Relaxed structures: Ra2FeTaO6

One point defect at a time was put into Ra2FeTaO6: O vacancy; Fe vacancy; Ra vacancy. The perfect cell has 40 atoms. Its lattice was held, and the atoms relaxed.

Ra2FeTaO6 (Fm-3m), spin-polarized, not the ground state, relaxed in r2SCAN:
{"group": "Fm-3m", "cell": {"a": 8.224}, "sites": [["Fe", "4a", 0, 0, 0], ["O", "24e", 0, 0, 0.2552], ["Ra", "8c", 0.25, 0.25, 0.25], ["Ta", "4b", 0, 0, 0.5]]}

Ra2FeTaO6 (Fm-3m), spin-polarized, not the ground state, relaxed in PBEsol:
{"group": "Fm-3m", "cell": {"a": 8.178}, "sites": [["Fe", "4a", 0, 0, 0], ["O", "24e", 0, 0, 0.2545], ["Ra", "8c", 0.25, 0.25, 0.25], ["Ta", "4b", 0, 0, 0.5]]}

Ra2FeTaO6 (Fm-3m), spin-polarized, not the ground state, relaxed in r2SCAN+rVV10:
{"group": "Fm-3m", "cell": {"a": 8.196}, "sites": [["Fe", "4a", 0, 0, 0], ["O", "24e", 0, 0, 0.2548], ["Ra", "8c", 0.25, 0.25, 0.25], ["Ta", "4b", 0, 0, 0.5]]}

A neutral O vacancy in Ra2FeTaO6 (Fm-3m), 40-atom cell, spin-polarized, not the ground state, relaxed in PBEsol:
{"group": "P4mm", "cell": {"a": 8.178, "c": 8.178}, "sites": [["Fe", "1a", 0, 0, 0.0004], ["Fe", "1b", 0.5, 0.5, 0.9911], ["Fe", "2c", 0, 0.5, 0.4972], ["O", "1a", 0, 0, 0.2559], ["O", "1a", 0, 0, 0.7454], ["O", "1b", 0.5, 0.5, 0.7489], ["O", "2c", 0, 0.5, 0.2445], ["O", "2c", 0, 0.5, 0.7555], ["O", "4e", 0, 0.2451, 0.5011], ["O", "4e", 0, 0.2552, 0.9996], ["O", "4f", 0.2483, 0.5, 0.0054], ["O", "4f", 0.2625, 0.5, 0.487], ["Ra", "4d", 0.2458, 0.2458, 0.2502], ["Ra", "4d", 0.2459, 0.2459, 0.7522], ["Ta", "1a", 0, 0, 0.5013], ["Ta", "1b", 0.5, 0.5, 0.5228], ["Ta", "2c", 0, 0.5, 0.0015]]}

A neutral O vacancy in Ra2FeTaO6 (Fm-3m), 40-atom cell, spin-polarized, not the ground state, relaxed in r2SCAN+rVV10:
{"group": "P4mm", "cell": {"a": 8.196, "c": 8.196}, "sites": [["Fe", "1a", 0, 0, 0.0003], ["Fe", "1b", 0.5, 0.5, 0.0052], ["Fe", "2c", 0, 0.5, 0.4969], ["O", "1a", 0, 0, 0.2551], ["O", "1a", 0, 0, 0.7462], ["O", "1b", 0.5, 0.5, 0.7428], ["O", "2c", 0, 0.5, 0.2446], ["O", "2c", 0, 0.5, 0.7553], ["O", "4e", 0, 0.2442, 0.5012], ["O", "4e", 0, 0.2556, 0.9993], ["O", "4f", 0.2472, 0.5, 0.0056], ["O", "4f", 0.2621, 0.5, 0.4862], ["Ra", "4d", 0.2463, 0.2463, 0.2509], ["Ra", "4d", 0.247, 0.247, 0.7514], ["Ta", "1a", 0, 0, 0.5016], ["Ta", "1b", 0.5, 0.5, 0.5196], ["Ta", "2c", 0, 0.5, 0.0014]]}

A neutral Fe vacancy in Ra2FeTaO6 (Fm-3m), 40-atom cell, spin-polarized, not the ground state, relaxed in r2SCAN:
{"group": "Pm-3m", "cell": {"a": 8.224}, "sites": [["Fe", "3c", 0, 0.5, 0.5], ["O", "6e", 0, 0, 0.2697], ["O", "6f", 0.2548, 0.5, 0.5], ["O", "12h", 0, 0.2509, 0.5], ["Ra", "8g", 0.2441, 0.2441, 0.2441], ["Ta", "1b", 0.5, 0.5, 0.5], ["Ta", "3d", 0, 0, 0.5]]}

A neutral Fe vacancy in Ra2FeTaO6 (Fm-3m), 40-atom cell, spin-polarized, not the ground state, relaxed in PBEsol:
{"group": "Pm-3m", "cell": {"a": 8.178}, "sites": [["Fe", "3c", 0, 0.5, 0.5], ["O", "6e", 0, 0, 0.2688], ["O", "6f", 0.2525, 0.5, 0.5], ["O", "12h", 0, 0.2544, 0.5], ["Ra", "8g", 0.2413, 0.2413, 0.2413], ["Ta", "1b", 0.5, 0.5, 0.5], ["Ta", "3d", 0, 0, 0.5]]}

A neutral Fe vacancy in Ra2FeTaO6 (Fm-3m), 40-atom cell, spin-polarized, not the ground state, relaxed in r2SCAN+rVV10:
{"group": "Pm-3m", "cell": {"a": 8.196}, "sites": [["Fe", "3c", 0, 0.5, 0.5], ["O", "6e", 0, 0, 0.2688], ["O", "6f", 0.2541, 0.5, 0.5], ["O", "12h", 0, 0.2511, 0.5], ["Ra", "8g", 0.2443, 0.2443, 0.2443], ["Ta", "1b", 0.5, 0.5, 0.5], ["Ta", "3d", 0, 0, 0.5]]}

A neutral Ra vacancy in Ra2FeTaO6 (Fm-3m), 40-atom cell, spin-polarized, not the ground state, relaxed in r2SCAN:
{"group": "P-43m", "cell": {"a": 8.224}, "sites": [["Fe", "4e", 0.2292, 0.2292, 0.7708], ["O", "12i", 0.0012, 0.2508, 0.7492], ["O", "12i", 0.2467, 0.2467, 0.4877], ["Ra", "1b", 0.5, 0.5, 0.5], ["Ra", "3c", 0, 0.5, 0.5], ["Ra", "3d", 0, 0, 0.5], ["Ta", "4e", 0.2496, 0.2496, 0.2496]]}

A neutral Ra vacancy in Ra2FeTaO6 (Fm-3m), 40-atom cell, spin-polarized, not the ground state, relaxed in r2SCAN+rVV10:
{"group": "P-43m", "cell": {"a": 8.196}, "sites": [["Fe", "4e", 0.2325, 0.2325, 0.7675], ["O", "12i", 0.0009, 0.2512, 0.7488], ["O", "12i", 0.2473, 0.2473, 0.4895], ["Ra", "1b", 0.5, 0.5, 0.5], ["Ra", "3c", 0, 0.5, 0.5], ["Ra", "3d", 0, 0, 0.5], ["Ta", "4e", 0.2486, 0.2486, 0.2486]]}
